Relaxed point defects in Y2W2O9 (P21/c)

Each is one defect in a periodic cell, named by the atoms that it adds and removes. Nearby atoms may have rearranged, and its site needn't be the most stable one. Unless it was free, the lattice is the bulk crystal's, which may come from another functional.

W in place of one O atom (O71W17Y16, charge +8), loosely relaxed in r2SCAN:
104
Lattice="-4.7046 0 -8.6834 7.5366 -9.6274 0.0031 -7.5366 -9.6274 -0.0031" pbc="T T T"
W -5.174 -7.331 -8.499
W -5.591 -16.992 -8.415
Y -6.326 -13.953 -8.117
O -5.618 -11.764 -8.103
Y -6.376 -4.118 -8.135
O -5.501 -1.892 -8.086
O -2.867 -10.852 -8.025
O -10.514 -10.437 -7.989
O -8.738 -8.534 -7.859
O -4.643 -15.433 -7.837
O -1.298 -8.561 -7.828
O -4.558 -5.678 -7.828
O -3.155 -3.345 -7.656
Y -6.84 -10.006 -7.559
O -3.242 -13.311 -7.454
O -7.038 -6.3 -7.549
W -10.551 -8.702 -7.436
O 0.599 -6.668 -7.447
Y 0.257 -10.249 -7.283
O -1.795 -5.744 -7.311
O -0.541 -12.431 -7.245
O -2.353 -16.028 -7.051
O 2.547 -8.691 -7.082
O -5.08 -8.517 -7.123
W -1.181 -7.32 -6.539
W -8.244 -6.99 -6.471
W -2.157 -12.19 -6.36
O -8.493 -11.013 -6.255
W -2.433 -2.4 -6.273
O -5.505 -3.852 -5.997
O -5.72 -13.579 -5.922
O -2.72 -18.158 -5.671
O -1.538 -10.561 -5.652
O -2.747 -7.593 -5.68
Y -3.827 -14.9 -5.575
O -3.863 -11.532 -5.6
O -7.486 -8.431 -5.648
Y -3.694 -5.398 -5.65
O 0.069 -8.379 -5.543
O -3.802 -1.616 -5.465
O -6.094 -10.593 -5.338
O -2.017 -3.777 -5.253
O 1.202 -10.755 -5.212
O -1.998 -13.464 -5.116
Y -4.132 -9.336 -5.081
O -0.446 -15.6 -4.963
O -5.354 -6.689 -5.009
O -0.424 -5.969 -4.993
O 2.33 -6.885 -4.887
W -5.457 -12.285 -4.686
Y 2.834 -9.211 -4.724
W 1.952 -12.389 -4.55
Y -7.876 -10.184 -3.896
W -6.689 -7.103 -3.884
W 0.746 -6.924 -3.934
O -7.049 -12.397 -3.789
O -4.293 -13.353 -3.676
O 0.486 -12.854 -3.719
Y -0.534 -9.981 -3.669
O -4.231 -3.701 -3.703
O -2.719 -15.753 -3.649
O -2.731 -5.9 -3.552
O -5.879 -8.703 -3.481
O -0.789 -17.617 -3.218
O -4.623 -10.951 -3.155
O 1.409 -8.61 -3.212
O 2.671 -11.012 -3.113
O -3.099 -8.782 -3.051
O -0.83 -7.793 -3.138
Y -1.076 -4.288 -3.133
O -2.037 -2.036 -3.094
O 4.22 -8.91 -2.954
Y -1.167 -14.058 -2.945
O -1.948 -11.823 -2.88
O 0.982 -5.631 -2.721
O 1.012 -15.528 -2.607
W -2.555 -17.01 -2.382
W -2.505 -7.143 -2.298
W -3.538 -12.071 -2.052
W 3.986 -12.034 -2.112
O -7.018 -10.45 -1.704
O 0.428 -10.58 -1.601
Y -4.805 -9.177 -1.631
O -4.099 -6.948 -1.407
O 3.536 -6.927 -1.374
O -2.866 -3.94 -1.383
O -1.308 -15.872 -1.282
O -3.014 -13.697 -1.258
O -5.326 -12.59 -1.258
Y 2.494 -9.211 -1.261
O 2.228 -12.738 -1.215
O -1.334 -6.072 -1.234
O -0.19 -3.672 -1.131
O -0.094 -13.548 -0.993
O 4.139 -10.81 -0.812
O -3.385 -10.825 -0.75
O 5.725 -8.599 -0.695
O 1.052 -7.607 -0.659
Y 2.099 -5.24 -0.68
Y 1.841 -14.891 -0.57
O -1.77 -8.42 -0.63
W 0.621 -2.163 -0.542
W 0.717 -11.856 -0.393
O 1.093 -17.464 -0.333

W in place of one O atom (O71W17Y16, charge -2), loosely relaxed in r2SCAN:
104
Lattice="-4.7046 0 -8.6834 7.5366 -9.6274 0.0031 -7.5366 -9.6274 -0.0031" pbc="T T T"
W -5.458 -7.459 -8.382
W -5.303 -17.029 -8.27
Y -6.471 -13.961 -8.089
O -5.641 -11.594 -8.097
O -8.762 -8.631 -8.101
Y -6.502 -4.325 -8.061
O -5.633 -1.968 -8.065
O -2.871 -10.705 -8.008
O -1.224 -8.524 -7.86
O -4.594 -15.269 -7.779
O -10.488 -10.642 -7.835
O -4.624 -5.769 -7.758
O -6.968 -6.551 -7.615
W -10.717 -8.586 -7.463
O -3.352 -3.468 -7.455
O -1.836 -15.187 -7.437
O -3.364 -13.056 -7.423
O 0.607 -6.514 -7.428
O -8.154 -12.407 -7.255
Y -7.246 -10.188 -7.311
Y 0.429 -10.129 -7.286
O -1.836 -5.668 -7.329
O -0.569 -12.352 -7.228
O -5.256 -8.755 -7.142
O 2.39 -8.831 -6.839
W -8.807 -7.246 -6.729
W -1.067 -7.226 -6.63
W -2.164 -12.032 -6.368
W -2.201 -2.479 -6.329
O -5.638 -13.549 -5.934
O -5.647 -3.959 -5.91
Y -3.579 -14.972 -5.815
O -2.708 -7.554 -5.789
O -8.997 -10.54 -5.663
O -1.476 -10.457 -5.655
Y -3.655 -5.403 -5.731
O -7.585 -8.37 -5.602
O 0.088 -8.312 -5.559
O -3.88 -11.344 -5.517
O -3.902 -1.79 -5.441
O -6.236 -10.626 -5.311
O 1.253 -10.659 -5.176
O -0.612 -15.666 -5.083
O -2.019 -13.321 -5.121
O -2.042 -3.752 -5.088
Y -4.348 -9.145 -5.048
O -5.265 -6.771 -4.999
O -0.385 -5.927 -5.012
O 2.406 -6.783 -4.886
W -5.433 -12.281 -4.675
Y 3.072 -9.268 -4.718
W 2.064 -12.347 -4.613
W -6.894 -7.027 -4.146
W 0.799 -6.94 -4.016
O -7.029 -12.458 -3.752
Y -7.873 -10.106 -3.751
O 0.487 -12.538 -3.712
Y -0.422 -10.08 -3.689
O -4.274 -13.296 -3.648
O -2.667 -5.861 -3.636
O -4.315 -3.696 -3.582
O -2.698 -15.622 -3.521
O -6.013 -8.652 -3.508
O 1.491 -8.603 -3.287
O -0.825 -7.858 -3.223
O -0.841 -17.584 -3.119
O -4.74 -10.921 -3.115
O -3.208 -8.733 -3.134
Y -1.106 -13.935 -2.985
O 2.748 -10.936 -3.041
Y -1.07 -4.247 -2.978
O 0.831 -15.363 -2.858
O -1.981 -11.694 -2.896
O 4.267 -8.805 -2.863
O -2.009 -2.037 -2.903
O 0.963 -5.673 -2.74
W -2.479 -7.146 -2.397
W -2.494 -16.859 -2.233
W -3.605 -12.047 -2.033
W 3.946 -11.972 -1.983
O -6.955 -10.461 -1.571
O 0.471 -10.5 -1.573
Y -4.904 -9.078 -1.618
O -4.092 -6.841 -1.55
O -2.85 -13.619 -1.36
O 3.454 -6.88 -1.329
O -1.345 -6.068 -1.333
O -2.872 -3.927 -1.322
O -1.309 -15.79 -1.195
Y 2.461 -9.056 -1.229
O -5.258 -12.68 -1.116
O 2.254 -12.671 -1.136
O -0.106 -13.419 -0.978
O -0.124 -3.798 -0.955
O -3.432 -10.727 -0.813
O -1.809 -8.465 -0.815
Y 1.786 -14.897 -0.684
O 4.12 -10.711 -0.732
O 0.911 -7.594 -0.552
Y 1.749 -5.307 -0.589
O 1.143 -17.219 -0.54
O 5.827 -8.557 -0.543
W 0.659 -11.768 -0.308
W 0.663 -2.15 -0.34

W in place of one O atom (O71W17Y16, charge +3, atomic moments summing to 0.9 μB), loosely relaxed in r2SCAN:
104
Lattice="-4.7046 0 -8.6834 7.5366 -9.6274 0.0031 -7.5366 -9.6274 -0.0031" pbc="T T T"
W -5.348 -7.446 -8.405
W -5.465 -17.086 -8.213
O -10.4 -10.641 -8.185
Y -6.396 -13.916 -8.096
O -5.599 -11.648 -8.125
Y -6.443 -4.278 -8.105
O -5.565 -1.947 -8.125
O -2.851 -10.744 -8.042
O -1.248 -8.524 -7.851
O -4.543 -15.457 -7.799
O -4.58 -5.777 -7.771
O -3.336 -13.133 -7.469
O -6.936 -6.488 -7.542
O -3.313 -3.469 -7.527
Y -7.09 -10.15 -7.443
O 0.641 -6.59 -7.401
O -1.907 -15.293 -7.295
O -0.58 -12.399 -7.268
Y 0.33 -10.211 -7.298
O -1.823 -5.717 -7.305
O -8.132 -12.272 -7.209
W -10.2 -8.865 -7.187
O -5.171 -8.684 -7.111
O 2.356 -8.736 -6.931
W -8.494 -7.12 -6.651
W -1.169 -7.284 -6.559
W -2.178 -12.095 -6.38
W -2.255 -2.464 -6.427
O -9.165 -10.226 -6.037
O -5.581 -3.904 -5.97
O -5.609 -13.599 -5.946
O -2.793 -17.255 -5.722
Y -3.644 -14.981 -5.656
O -1.474 -10.514 -5.69
O -2.745 -7.61 -5.727
Y -3.68 -5.372 -5.678
O -3.895 -11.397 -5.564
O -7.499 -8.34 -5.579
O 0.038 -8.332 -5.521
O -3.84 -1.691 -5.55
O -6.258 -10.645 -5.353
O 1.273 -10.643 -5.234
O -2.037 -3.703 -5.173
O -2.021 -13.36 -5.125
Y -4.348 -9.213 -5.003
O -0.477 -5.956 -4.975
O -0.439 -15.565 -4.948
O -5.239 -6.78 -4.934
O 2.293 -6.783 -4.866
W -5.457 -12.306 -4.699
Y 3.02 -9.175 -4.718
W 2.069 -12.306 -4.649
W -6.791 -6.987 -3.993
W 0.716 -6.946 -3.959
Y -7.923 -10.063 -3.872
O 0.529 -12.582 -3.751
O -7.049 -12.48 -3.815
O -4.284 -13.317 -3.673
Y -0.431 -10.058 -3.72
O -4.249 -3.658 -3.683
O -2.753 -5.899 -3.552
O -2.69 -15.579 -3.524
O -6.025 -8.684 -3.462
O 1.454 -8.608 -3.277
O -0.829 -17.553 -3.148
O -4.745 -10.947 -3.146
O 2.758 -10.925 -3.107
O -3.24 -8.751 -3.053
O -0.872 -7.871 -3.129
Y -1.094 -4.274 -3.052
Y -1.063 -13.94 -2.979
O -1.99 -11.722 -2.95
O -2.018 -2.014 -3.02
O 4.273 -8.78 -2.898
O 0.958 -15.435 -2.659
O 0.907 -5.672 -2.713
W -2.507 -16.837 -2.268
W -2.552 -7.169 -2.312
W -3.569 -12.037 -2.078
W 3.98 -11.971 -2.065
O -7.123 -10.539 -1.735
O 0.465 -10.52 -1.617
Y -4.982 -9.149 -1.585
O -4.137 -6.937 -1.383
O -2.855 -3.914 -1.374
O -2.874 -13.593 -1.328
Y 2.498 -9.1 -1.268
O 3.477 -6.864 -1.334
O -1.381 -6.115 -1.252
O -1.289 -15.825 -1.192
O -5.304 -12.687 -1.21
O 2.26 -12.674 -1.204
O -0.081 -13.467 -0.974
O -0.131 -3.796 -1.018
O -3.414 -10.736 -0.846
O 4.148 -10.731 -0.788
Y 1.849 -14.826 -0.595
O -1.903 -8.489 -0.61
O 5.773 -8.538 -0.599
O 0.916 -7.643 -0.622
Y 1.837 -5.285 -0.614
W 0.636 -2.154 -0.487
W 0.704 -11.775 -0.365
O 1.16 -17.652 -0.082

W in place of one O atom (O71W17Y16, charge +1, atomic moments summing to 0.9 μB), loosely relaxed in r2SCAN:
104
Lattice="-4.7046 0 -8.6834 7.5366 -9.6274 0.0031 -7.5366 -9.6274 -0.0031" pbc="T T T"
W -5.372 -7.472 -8.403
W -5.418 -17.114 -8.273
O -10.375 -10.652 -8.17
Y -6.423 -13.978 -8.08
O -5.608 -11.616 -8.121
Y -6.47 -4.322 -8.088
O -5.566 -1.954 -8.121
O -2.858 -10.745 -8.035
O -1.255 -8.539 -7.87
O -4.561 -15.457 -7.759
O -4.599 -5.787 -7.776
O -6.94 -6.546 -7.582
O -3.322 -3.456 -7.508
O -3.343 -13.114 -7.448
Y -7.148 -10.147 -7.381
O 0.565 -6.52 -7.441
O -1.887 -15.255 -7.303
O -0.568 -12.374 -7.258
Y 0.388 -10.164 -7.292
O -1.865 -5.688 -7.321
O -8.131 -12.3 -7.201
W -10.219 -8.825 -7.198
O -5.183 -8.716 -7.116
O 2.482 -8.805 -6.923
W -8.552 -7.22 -6.712
W -1.105 -7.253 -6.63
W -2.165 -12.068 -6.382
W -2.247 -2.457 -6.406
O -9.183 -10.267 -5.97
O -5.595 -3.931 -5.964
O -5.6 -13.576 -5.943
O -2.709 -7.575 -5.756
O -2.798 -17.237 -5.719
Y -3.598 -14.979 -5.701
O -1.473 -10.488 -5.685
Y -3.644 -5.401 -5.707
O -3.893 -11.368 -5.549
O -7.499 -8.34 -5.543
O 0.056 -8.322 -5.55
O -3.878 -1.737 -5.531
O -6.259 -10.639 -5.331
O 1.256 -10.661 -5.219
O -2.036 -3.7 -5.153
O -2.016 -13.322 -5.116
Y -4.342 -9.172 -5.01
O -0.463 -5.934 -4.979
O -0.417 -15.522 -4.918
O -5.225 -6.777 -4.933
O 2.303 -6.763 -4.879
W -5.443 -12.295 -4.69
Y 3.023 -9.204 -4.745
W 2.072 -12.333 -4.647
W -6.8 -6.968 -4.012
W 0.729 -6.936 -3.988
Y -7.926 -10.041 -3.855
O -7.039 -12.482 -3.806
O -4.272 -13.301 -3.661
O 0.526 -12.589 -3.739
Y -0.422 -10.053 -3.72
O -4.264 -3.679 -3.663
O -2.734 -5.885 -3.568
O -2.701 -15.565 -3.537
O -6.02 -8.679 -3.454
O 1.456 -8.608 -3.298
O -0.864 -7.87 -3.158
O -0.841 -17.54 -3.136
O -4.741 -10.939 -3.126
O 2.756 -10.938 -3.094
O -3.228 -8.749 -3.072
Y -1.049 -13.957 -2.972
Y -1.087 -4.264 -3.036
O -2.027 -2.024 -2.997
O -1.983 -11.708 -2.934
O 4.263 -8.78 -2.908
O 0.91 -5.672 -2.725
O 0.948 -15.446 -2.637
W -2.518 -16.821 -2.277
W -2.533 -7.163 -2.335
W -3.563 -12.028 -2.065
W 3.963 -11.982 -2.039
O -7.117 -10.552 -1.721
O 0.472 -10.534 -1.619
Y -4.969 -9.129 -1.586
O -4.117 -6.926 -1.413
O 3.431 -6.869 -1.371
O -2.844 -3.921 -1.36
O -2.875 -13.582 -1.321
Y 2.499 -9.092 -1.284
O -1.368 -6.113 -1.278
O -1.36 -15.784 -1.205
O -5.302 -12.697 -1.203
O 2.264 -12.696 -1.181
O -0.129 -3.803 -0.997
O -0.089 -13.471 -0.95
O -3.413 -10.733 -0.826
O 4.139 -10.734 -0.774
O -1.879 -8.503 -0.664
Y 1.829 -14.87 -0.553
O 5.738 -8.544 -0.598
O 0.91 -7.645 -0.62
Y 1.807 -5.299 -0.618
W 0.648 -2.155 -0.462
W 0.683 -11.782 -0.346
O -6.392 -8.045 -0.181

W in place of one O atom (O71W17Y16, charge +5, atomic moments summing to 0.9 μB), loosely relaxed in r2SCAN:
104
Lattice="-4.7046 0 -8.6834 7.5366 -9.6274 0.0031 -7.5366 -9.6274 -0.0031" pbc="T T T"
O -10.998 -8.097 -8.654
W -5.318 -7.374 -8.396
O -10.36 -10.655 -8.344
W -5.477 -17.07 -8.155
O -5.554 -1.902 -8.178
Y -6.387 -13.926 -8.111
O -5.539 -11.719 -8.131
O -2.847 -10.744 -8.106
Y -6.425 -4.211 -8.135
O -4.537 -15.476 -7.789
O -1.278 -8.521 -7.777
O -4.616 -5.727 -7.734
Y -6.909 -10.144 -7.581
O -3.314 -3.401 -7.566
O -3.271 -13.153 -7.53
O -7.026 -6.462 -7.485
O -8.063 -12.377 -7.354
O -0.556 -12.404 -7.281
Y 0.308 -10.224 -7.313
O 0.653 -6.641 -7.318
O -1.823 -5.708 -7.256
O -2.023 -15.394 -7.23
W -10.349 -9.049 -7.093
O -5.15 -8.6 -7.081
O 2.472 -8.746 -6.89
W -2.131 -2.393 -6.592
W -1.209 -7.276 -6.486
W -8.471 -7.019 -6.513
W -2.171 -12.139 -6.382
O -8.808 -10.19 -6.408
O -5.603 -13.62 -5.963
O -5.566 -3.779 -6.012
O -3.447 -1.058 -5.853
O -2.811 -17.364 -5.672
O -1.469 -10.542 -5.693
O -2.781 -7.584 -5.663
Y -3.72 -15.01 -5.559
O -3.866 -11.429 -5.605
O -7.494 -8.328 -5.554
Y -3.695 -5.244 -5.629
O -6.199 -10.643 -5.398
O 0.009 -8.333 -5.444
O 1.281 -10.697 -5.24
O -2.027 -3.517 -5.222
O -2.019 -13.413 -5.146
Y -4.289 -9.266 -5.013
O -0.575 -15.619 -4.856
O -5.326 -6.62 -4.93
O -0.504 -5.933 -4.912
O 2.258 -6.805 -4.816
W -5.452 -12.31 -4.732
W 1.916 -12.327 -4.559
Y 2.95 -9.109 -4.628
O -7.044 -12.464 -3.854
Y -7.905 -10.089 -3.95
W -6.782 -7.029 -3.95
W 0.686 -6.937 -3.887
O -4.223 -3.657 -3.788
O -4.274 -13.339 -3.718
O 0.46 -12.772 -3.709
Y -0.558 -9.963 -3.692
O -2.755 -15.67 -3.466
O -5.983 -8.68 -3.487
O -2.787 -5.877 -3.508
O -4.722 -10.954 -3.189
O 2.762 -10.986 -3.241
O 1.385 -8.599 -3.186
O -0.855 -17.622 -3.107
O -0.904 -7.818 -3.059
Y -1.08 -4.259 -3.109
O -1.988 -11.769 -2.973
O -3.225 -8.746 -3.026
O -1.999 -1.992 -3.046
Y -1.175 -14.037 -2.918
O 4.213 -8.844 -2.797
O 0.908 -5.654 -2.665
O 0.921 -15.51 -2.596
W -2.598 -7.146 -2.267
W -2.513 -16.925 -2.212
W -3.57 -12.047 -2.102
W 4.004 -11.978 -2.122
O -7.134 -10.525 -1.815
O 0.435 -10.562 -1.673
Y -5.013 -9.185 -1.564
O -2.851 -3.903 -1.421
O -2.912 -13.622 -1.339
O -5.313 -12.684 -1.273
O 2.252 -12.693 -1.291
O -4.181 -6.955 -1.339
Y 2.478 -9.093 -1.183
O 3.49 -6.898 -1.249
O -1.429 -6.101 -1.172
O -1.303 -15.875 -1.137
O -0.143 -3.797 -1.062
O -0.082 -13.51 -0.995
O -3.381 -10.73 -0.891
O 4.122 -10.759 -0.825
Y 1.831 -14.824 -0.593
O 0.917 -7.609 -0.599
Y 1.91 -5.248 -0.599
W 0.606 -2.154 -0.572
O 5.778 -8.581 -0.509
O -1.911 -8.457 -0.547
W 0.738 -11.807 -0.428

W in place of one O atom (O71W17Y16, charge +7, atomic moments summing to 0.9 μB), loosely relaxed in r2SCAN:
104
Lattice="-4.7046 0 -8.6834 7.5366 -9.6274 0.0031 -7.5366 -9.6274 -0.0031" pbc="T T T"
W -5.179 -7.343 -8.493
W -5.543 -17.057 -8.355
Y -6.338 -14.014 -8.135
O -5.624 -11.779 -8.106
Y -6.353 -4.13 -8.138
O -5.537 -1.922 -8.117
O -2.871 -10.86 -8.02
O -10.543 -10.441 -8.007
O -4.642 -15.45 -7.828
O -8.724 -8.555 -7.845
O -1.287 -8.566 -7.833
O -4.549 -5.692 -7.819
O -3.146 -3.36 -7.652
Y -6.859 -10.014 -7.554
O -7.012 -6.329 -7.554
O -3.243 -13.316 -7.453
W -10.616 -8.635 -7.408
O 0.609 -6.656 -7.439
Y 0.296 -10.24 -7.277
O -1.797 -5.734 -7.316
O -0.533 -12.439 -7.244
O -2.345 -16.016 -7.113
O 2.422 -8.846 -7.085
O -5.082 -8.533 -7.123
W -1.163 -7.312 -6.558
W -8.254 -7.05 -6.531
W -2.145 -12.19 -6.368
W -2.443 -2.37 -6.29
O -8.5 -10.989 -6.239
O -5.489 -3.846 -5.995
O -5.705 -13.587 -5.936
O -2.737 -18.042 -5.656
O -1.525 -10.567 -5.653
O -2.732 -7.589 -5.692
Y -3.671 -5.396 -5.654
Y -3.802 -14.916 -5.585
O -3.856 -11.521 -5.598
O -7.471 -8.447 -5.634
O 0.059 -8.376 -5.534
O -3.81 -1.605 -5.458
O -6.089 -10.596 -5.345
O -2.018 -3.739 -5.255
O 1.199 -10.756 -5.183
O -1.995 -13.464 -5.121
Y -4.147 -9.32 -5.067
O -0.475 -15.644 -5.005
O -5.342 -6.687 -5.002
O -0.422 -5.959 -4.995
O 2.326 -6.892 -4.902
W -5.445 -12.291 -4.704
Y 2.855 -9.215 -4.698
W 1.959 -12.392 -4.542
Y -7.864 -10.173 -3.899
W -6.715 -7.1 -3.912
W 0.743 -6.924 -3.944
O -7.039 -12.396 -3.8
O -4.288 -13.349 -3.684
O 0.493 -12.871 -3.719
Y -0.531 -9.983 -3.67
O -4.224 -3.698 -3.692
O -2.721 -15.735 -3.626
O -2.712 -5.884 -3.555
O -5.883 -8.69 -3.475
O -0.799 -17.618 -3.214
O -4.621 -10.939 -3.158
O 1.409 -8.609 -3.212
O 2.678 -11.012 -3.101
O -0.831 -7.793 -3.143
Y -1.059 -4.263 -3.11
O -2.033 -2.028 -3.075
O -3.106 -8.768 -3.045
Y -1.168 -14.069 -2.943
O -1.941 -11.82 -2.894
O 4.218 -8.898 -2.916
O 0.988 -5.634 -2.73
O 0.966 -15.508 -2.641
W -2.553 -16.981 -2.342
W -2.502 -7.133 -2.302
W -3.534 -12.056 -2.061
W 3.99 -12.033 -2.094
O -7.039 -10.446 -1.719
O 0.428 -10.593 -1.599
Y -4.814 -9.162 -1.598
O -4.095 -6.922 -1.413
O 3.507 -6.914 -1.368
O -2.841 -3.936 -1.381
O -1.337 -15.87 -1.252
O -3.015 -13.682 -1.267
O -5.317 -12.563 -1.259
Y 2.502 -9.204 -1.258
O 2.235 -12.749 -1.208
O -1.322 -6.073 -1.237
O -0.133 -3.693 -1.098
O -0.094 -13.555 -0.995
O -3.362 -10.814 -0.761
O 4.136 -10.81 -0.795
O 5.729 -8.589 -0.689
O 1.042 -7.62 -0.66
Y 2.058 -5.207 -0.677
Y 1.812 -14.912 -0.592
O -1.772 -8.421 -0.636
W 0.639 -2.12 -0.523
O 1.085 -17.47 -0.403
W 0.709 -11.867 -0.384

W in place of one Y atom (O72W17Y15, charge +3), loosely relaxed in r2SCAN:
104
Lattice="-4.7046 0 -8.6834 7.5366 -9.6274 0.0031 -7.5366 -9.6274 -0.0031" pbc="T T T"
W -5.392 -7.41 -8.334
W -5.317 -17.244 -8.124
Y -6.505 -14.065 -8.077
O -5.657 -11.674 -8.073
O -2.942 -10.78 -8.061
Y -6.494 -4.307 -8.069
O -5.64 -1.892 -8.098
O -10.381 -10.718 -8.011
O -8.729 -8.499 -7.915
O -1.347 -8.541 -7.884
O -4.582 -5.712 -7.751
O -4.603 -15.473 -7.707
O -3.36 -13.169 -7.487
O 0.643 -6.656 -7.453
O -6.882 -6.5 -7.489
O -1.753 -15.271 -7.413
O -1.76 -5.645 -7.43
O -3.415 -3.403 -7.379
O -8.138 -12.424 -7.317
O -0.612 -12.355 -7.284
Y 0.245 -10.185 -7.327
Y -7.125 -10.115 -7.341
O -5.158 -8.701 -7.098
O 2.46 -8.809 -6.749
W -8.645 -7.216 -6.654
W -1.159 -7.25 -6.671
W -2.101 -2.351 -6.459
W -2.22 -12.115 -6.401
O -5.635 -3.777 -5.955
O -2.702 -17.111 -5.878
O -5.645 -13.623 -5.915
O -2.744 -7.475 -5.788
Y -3.592 -5.238 -5.76
Y -3.643 -15.04 -5.692
O -8.917 -10.464 -5.75
O -1.547 -10.507 -5.705
O -7.439 -8.294 -5.571
O -0.059 -8.316 -5.56
O -3.895 -11.425 -5.545
O 3.549 -10.912 -5.433
O -6.192 -10.634 -5.31
O -2.04 -13.389 -5.16
O 1.177 -10.537 -5.177
O -0.367 -5.883 -5.063
O -2.065 -3.569 -5.133
O -0.477 -15.605 -4.987
Y -4.296 -9.237 -4.962
O 2.39 -7.123 -4.883
O -5.219 -6.589 -4.943
W -5.445 -12.331 -4.679
W 2.861 -9.27 -4.715
W 1.991 -12.227 -4.615
W -6.73 -6.972 -4.081
W 0.703 -6.935 -4.034
O -7.034 -12.455 -3.76
Y -7.837 -10.15 -3.787
O 0.472 -12.539 -3.738
Y -0.624 -10.026 -3.691
O 4.215 -8.805 -3.707
O -4.278 -3.534 -3.683
O -4.291 -13.315 -3.648
O -2.668 -5.869 -3.581
O -2.72 -15.609 -3.529
O 1.482 -8.753 -3.432
O -5.961 -8.596 -3.417
O -0.912 -17.701 -3.11
O -4.726 -10.909 -3.105
O 2.695 -10.781 -3.136
O -3.035 -8.745 -3.112
O -0.695 -7.792 -3.107
Y -1.145 -13.932 -3.003
Y -1.088 -4.205 -2.991
O -2.03 -11.733 -2.936
O -2.055 -1.973 -2.944
O 1.024 -5.659 -2.818
O 0.835 -15.426 -2.707
W -2.397 -16.877 -2.328
W -2.54 -7.128 -2.308
W -3.616 -12.007 -2.007
W 3.921 -11.967 -2.039
O 0.33 -10.568 -1.602
O -7.026 -10.496 -1.6
O 3.489 -7.405 -1.599
O -4.144 -6.892 -1.489
O -2.89 -13.603 -1.348
O 2.209 -12.66 -1.252
Y -5.054 -9.11 -1.305
O -1.373 -6.041 -1.278
O -2.859 -3.853 -1.346
O -1.461 -15.805 -1.21
Y 2.24 -9.2 -1.16
O -5.293 -12.666 -1.149
O -0.142 -13.524 -0.956
O -0.117 -3.768 -0.951
O -3.397 -10.711 -0.785
O 4.045 -10.652 -0.824
O -1.809 -8.42 -0.71
Y 1.718 -14.943 -0.596
O 0.908 -7.529 -0.588
Y 1.711 -5.229 -0.625
O 0.916 -17.347 -0.451
O 5.829 -8.635 -0.468
W 0.585 -11.844 -0.351
W 0.642 -2.107 -0.306

W in place of one Y atom (O72W17Y15, charge +2, atomic moments summing to 1 μB), loosely relaxed in r2SCAN:
104
Lattice="-4.7046 0 -8.6834 7.5366 -9.6274 0.0031 -7.5366 -9.6274 -0.0031" pbc="T T T"
W -5.39 -7.431 -8.34
W -5.318 -17.24 -8.141
Y -6.505 -14.072 -8.089
O -5.655 -11.65 -8.087
O -2.93 -10.769 -8.062
Y -6.495 -4.324 -8.08
O -5.638 -1.907 -8.1
O -10.387 -10.728 -8.016
O -8.741 -8.497 -7.91
O -1.336 -8.545 -7.888
O -4.572 -5.736 -7.761
O -4.6 -15.471 -7.705
O -3.362 -13.157 -7.48
O 0.63 -6.645 -7.459
O -6.87 -6.508 -7.489
O -1.726 -15.257 -7.437
O -1.767 -5.648 -7.422
O -3.411 -3.424 -7.389
O -8.154 -12.406 -7.298
O -0.608 -12.358 -7.276
Y 0.264 -10.181 -7.314
Y -7.155 -10.125 -7.33
O -5.164 -8.716 -7.098
O 2.471 -8.784 -6.766
W -1.148 -7.252 -6.672
W -8.638 -7.203 -6.658
W -2.214 -12.109 -6.398
W -2.135 -2.357 -6.437
O -5.642 -3.832 -5.956
O -2.682 -17.068 -5.863
O -5.658 -13.605 -5.929
O -2.743 -7.486 -5.796
Y -3.595 -5.268 -5.762
Y -3.661 -15.034 -5.671
O -8.948 -10.462 -5.732
O -1.55 -10.502 -5.702
O -7.443 -8.295 -5.576
O -0.053 -8.323 -5.566
O -3.904 -11.415 -5.547
O -4.009 -1.401 -5.48
O -6.209 -10.627 -5.305
O -2.039 -13.378 -5.153
O 1.18 -10.557 -5.196
O -0.378 -5.896 -5.059
O -2.073 -3.592 -5.128
O -0.454 -15.592 -4.998
Y -4.308 -9.226 -4.96
O 2.378 -7.038 -4.876
O -5.215 -6.629 -4.933
W -5.454 -12.323 -4.685
W 2.894 -9.323 -4.703
W 2.012 -12.251 -4.644
W -6.744 -6.977 -4.068
W 0.716 -6.94 -4.032
O -7.041 -12.454 -3.764
Y -7.855 -10.133 -3.778
O -4.3 -13.314 -3.658
O 0.484 -12.523 -3.743
Y -0.578 -10.03 -3.705
O -4.285 -3.561 -3.677
O 4.196 -8.67 -3.598
O -2.672 -5.878 -3.584
O -2.707 -15.551 -3.526
O 1.479 -8.742 -3.437
O -5.97 -8.608 -3.411
O -0.895 -17.661 -3.118
O -4.736 -10.914 -3.106
O 2.751 -10.792 -3.129
O -3.072 -8.751 -3.102
O -0.721 -7.811 -3.116
Y -1.124 -13.926 -2.991
Y -1.085 -4.222 -2.993
O -2.03 -11.723 -2.933
O -2.039 -1.991 -2.932
O 0.991 -5.659 -2.802
O 0.849 -15.413 -2.711
W -2.442 -16.864 -2.355
W -2.535 -7.14 -2.316
W -3.617 -12.003 -2.013
W 3.929 -11.974 -2.034
O 0.36 -10.558 -1.611
O -7.033 -10.504 -1.602
O 3.462 -7.278 -1.539
O -4.14 -6.894 -1.487
O -2.861 -3.877 -1.351
O -2.891 -13.592 -1.344
Y -5.056 -9.104 -1.309
O -1.375 -6.058 -1.275
O -1.455 -15.807 -1.224
O -5.296 -12.678 -1.156
O 2.215 -12.666 -1.242
Y 2.29 -9.177 -1.204
O -0.118 -3.783 -0.952
O -0.136 -13.512 -0.949
O -3.408 -10.712 -0.784
O 4.059 -10.67 -0.808
O -1.818 -8.436 -0.707
Y 1.719 -14.943 -0.593
O 0.904 -7.561 -0.595
Y 1.729 -5.252 -0.63
O 0.923 -17.346 -0.465
O 5.817 -8.632 -0.479
W 0.597 -11.825 -0.35
W 0.644 -2.12 -0.312
